Relaxed structures from a DFT study of BCl adsorbed on Co(0001)

They can include metastable forms and reference structures, such as a clean host or a free molecule. Learned potentials proposed many of the starting structures, and made any amorphous part.

A slab (BClCo64, net moment 102.8 μB), relaxed in rev-vdW-DF2 with the first 32 atoms held:
66
Lattice="9.913 0 0 -4.9565 8.5849 0 0 0 22.5" pbc="T T F"
Co 0 1.431 6
Co 2.478 1.431 6
Co 4.957 1.431 6
Co 7.435 1.431 6
Co -1.239 3.577 6
Co 1.239 3.577 6
Co 3.717 3.577 6
Co 6.196 3.577 6
Co -2.478 5.723 6
Co 0 5.723 6
Co 2.478 5.723 6
Co 4.957 5.723 6
Co -3.717 7.87 6
Co -1.239 7.87 6
Co 1.239 7.87 6
Co 3.717 7.87 6
Co 1.239 0.715 8.001
Co 3.717 0.715 8.001
Co 6.196 0.715 8.001
Co 8.674 0.715 8.001
Co 0 2.862 8.001
Co 2.478 2.862 8.001
Co 4.957 2.862 8.001
Co 7.435 2.862 8.001
Co -1.239 5.008 8.001
Co 1.239 5.008 8.001
Co 3.717 5.008 8.001
Co 6.196 5.008 8.001
Co -2.478 7.154 8.001
Co 0 7.154 8.001
Co 2.478 7.154 8.001
Co 4.957 7.154 8.001
Co 0.008 1.424 10.039
Co 2.486 1.426 10.039
Co 4.963 1.426 10.048
Co 7.441 1.426 10.038
Co -1.234 3.574 10.039
Co 1.249 3.574 10.039
Co 3.73 3.568 10.029
Co 6.197 3.568 10.03
Co -2.47 5.727 10.03
Co 0.007 5.72 10.038
Co 2.484 5.727 10.03
Co -3.703 7.863 10.03
Co -1.232 7.866 10.048
Co 1.246 7.866 10.049
Co 3.717 7.863 10.03
Co 4.963 5.72 10.059
Co 1.242 0.708 11.976
Co 3.718 0.715 11.985
Co 6.205 0.715 11.985
Co 8.681 0.707 11.976
Co 0.005 2.859 11.977
Co 2.486 2.863 11.976
Co 4.962 2.863 11.991
Co 7.436 2.864 11.976
Co -1.24 5.005 11.976
Co 1.25 5.006 11.976
Co 3.699 4.989 12.014
Co 6.221 4.993 12.014
Co -2.477 7.149 11.99
Co 0.005 7.146 11.985
Co 2.488 7.148 11.991
Co 4.964 7.18 12.014
B 4.956 5.723 13.381
Cl 4.951 5.726 15.119

A slab (BClCo64, net moment 103 μB), relaxed in rev-vdW-DF2 with the first 32 atoms held:
66
Lattice="9.913 0 0 -4.9565 8.5849 0 0 0 22.5" pbc="T T F"
Co 0 1.431 6
Co 2.478 1.431 6
Co 4.957 1.431 6
Co 7.435 1.431 6
Co -1.239 3.577 6
Co 1.239 3.577 6
Co 3.717 3.577 6
Co 6.196 3.577 6
Co -2.478 5.723 6
Co 0 5.723 6
Co 2.478 5.723 6
Co 4.957 5.723 6
Co -3.717 7.87 6
Co -1.239 7.87 6
Co 1.239 7.87 6
Co 3.717 7.87 6
Co 1.239 0.715 8.001
Co 3.717 0.715 8.001
Co 6.196 0.715 8.001
Co 8.674 0.715 8.001
Co 0 2.862 8.001
Co 2.478 2.862 8.001
Co 4.957 2.862 8.001
Co 7.435 2.862 8.001
Co -1.239 5.008 8.001
Co 1.239 5.008 8.001
Co 3.717 5.008 8.001
Co 6.196 5.008 8.001
Co -2.478 7.154 8.001
Co 0 7.154 8.001
Co 2.478 7.154 8.001
Co 4.957 7.154 8.001
Co 0.003 1.429 10.027
Co 2.484 1.426 10.046
Co 4.967 1.429 10.027
Co 7.441 1.427 10.042
Co -1.232 3.573 10.042
Co 1.247 3.575 10.036
Co 3.723 3.575 10.037
Co 6.202 3.574 10.042
Co -2.471 5.715 10.027
Co 0.009 5.72 10.036
Co 2.485 5.719 10.04
Co 4.961 5.72 10.037
Co -3.71 7.867 10.046
Co -1.234 7.867 10.047
Co 1.247 7.864 10.036
Co 3.723 7.864 10.036
Co 1.238 0.716 12.024
Co 3.729 0.72 12.022
Co 6.193 0.711 11.978
Co 8.685 0.712 11.978
Co 0.009 2.854 11.978
Co 2.482 2.855 11.987
Co 4.956 2.854 11.977
Co 7.439 2.859 11.983
Co -1.237 5.012 11.978
Co 1.242 5.005 11.975
Co 3.723 5.005 11.976
Co 6.202 5.012 11.977
Co -2.476 7.142 12.022
Co 0 7.154 11.987
Co 2.482 7.153 11.975
Co 4.964 7.154 11.987
B -2.473 8.582 13.419
Cl -2.464 8.576 15.153

A slab (BClCo64, net moment 102.8 μB), relaxed in rev-vdW-DF2 with the first 32 atoms held:
66
Lattice="9.913 0 0 -4.9565 8.5849 0 0 0 22.5" pbc="T T F"
Co 0 1.431 6
Co 2.478 1.431 6
Co 4.957 1.431 6
Co 7.435 1.431 6
Co -1.239 3.577 6
Co 1.239 3.577 6
Co 3.717 3.577 6
Co 6.196 3.577 6
Co -2.478 5.723 6
Co 0 5.723 6
Co 2.478 5.723 6
Co 4.957 5.723 6
Co -3.717 7.87 6
Co -1.239 7.87 6
Co 1.239 7.87 6
Co 3.717 7.87 6
Co 1.239 0.715 8.001
Co 3.717 0.715 8.001
Co 6.196 0.715 8.001
Co 8.674 0.715 8.001
Co 0 2.862 8.001
Co 2.478 2.862 8.001
Co 4.957 2.862 8.001
Co 7.435 2.862 8.001
Co -1.239 5.008 8.001
Co 1.239 5.008 8.001
Co 3.717 5.008 8.001
Co 6.196 5.008 8.001
Co -2.478 7.154 8.001
Co 0 7.154 8.001
Co 2.478 7.154 8.001
Co 4.957 7.154 8.001
Co 0.007 1.428 10.038
Co 2.483 1.435 10.03
Co 7.443 1.435 10.03
Co -1.232 3.574 10.048
Co 1.246 3.574 10.049
Co 3.716 3.571 10.029
Co 6.21 3.571 10.028
Co -2.47 5.719 10.038
Co 0.007 5.719 10.048
Co 2.485 5.719 10.038
Co 4.964 5.717 10.039
Co -3.708 7.867 10.039
Co -1.226 7.861 10.029
Co 1.241 7.861 10.03
Co 3.723 7.867 10.039
Co 4.963 1.428 10.059
Co 1.249 0.714 11.976
Co 3.699 0.697 12.014
Co 6.221 0.701 12.014
Co 8.673 0.713 11.976
Co 0.005 2.854 11.985
Co 2.488 2.857 11.991
Co 4.964 2.89 12.012
Co 7.436 2.857 11.99
Co -1.238 5.008 11.985
Co 1.249 5.008 11.985
Co 3.724 5.001 11.976
Co 6.199 5.001 11.975
Co -2.47 7.156 11.976
Co 0.005 7.156 11.99
Co 2.48 7.157 11.976
Co 4.962 7.152 11.977
B 4.956 1.437 13.379
Cl 4.952 1.448 15.117
